Relaxed crystal structures

TlNO3 (Pmmn), relaxed in r2SCAN:
{"group": "Pmmn", "origin": 2, "cell": {"a": 5.355, "b": 5.706, "c": 4.972}, "sites": [["Tl", "2a", 0.25, 0.25, 0.1102], ["N", "2b", 0.25, 0.75, 0.4785], ["O", "2b", 0.25, 0.75, 0.225], ["O", "4e", 0.25, 0.5596, 0.6038]]}

TlNO3 (P31), relaxed in r2SCAN:
{"group": "P3_1", "cell": {"a": 6.032, "c": 7.182}, "sites": [["Tl", "3a", 0.3318, 0.0192, 0], ["N", "3a", 0.3851, -0.0039, 0.5307], ["O", "3a", 0.5902, 0.0916, 0.6252], ["O", "3a", 0.2107, 0.0361, 0.581], ["O", "3a", 0.3647, 0.8647, 0.3903]]}

RbLa3O5 (R3m), relaxed in r2SCAN:
{"group": "R3m", "cell": {"a": 3.866, "c": 38.244}, "sites": [["Rb", "3a", 0, 0, 0.2801], ["La", "3a", 0, 0, 0.6945], ["La", "3a", 0, 0, 0.4454], ["La", "3a", 0, 0, 0.8599], ["O", "3a", 0, 0, -0.0054], ["O", "3a", 0, 0, 0.3847], ["O", "3a", 0, 0, 0.7668], ["O", "3a", 0, 0, 0.1607], ["O", "3a", 0, 0, 0.5528]]}

RbLa3O5 (P63mc), relaxed in r2SCAN:
{"group": "P6_3mc", "cell": {"a": 3.862, "c": 25.582}, "sites": [["Rb", "2b", "1/3", "2/3", 0.4284], ["La", "2a", 0, 0, 0.05], ["La", "2b", "1/3", "2/3", 0.6762], ["La", "2a", 0, 0, 0.2976], ["O", "2b", "1/3", "2/3", 0.0003], ["O", "2b", "1/3", "2/3", 0.5854], ["O", "2a", 0, 0, 0.1583], ["O", "2b", "1/3", "2/3", 0.2489], ["O", "2b", "1/3", "2/3", 0.837]]}

Rb2La4O7 (R3m), relaxed in r2SCAN:
{"group": "R3m", "cell": {"a": 3.832, "c": 57.911}, "sites": [["Rb", "3a", 0, 0, 0.1888], ["Rb", "3a", 0, 0, 0.6334], ["La", "3a", 0, 0, 0.3546], ["La", "3a", 0, 0, 0.7445], ["La", "3a", 0, 0, 0.4654], ["La", "3a", 0, 0, 0.91], ["O", "3a", 0, 0, -0.0001], ["O", "3a", 0, 0, 0.7046], ["O", "3a", 0, 0, 0.404], ["O", "3a", 0, 0, 0.1113], ["O", "3a", 0, 0, 0.8173], ["O", "3a", 0, 0, 0.5554], ["O", "3a", 0, 0, 0.2619]]}
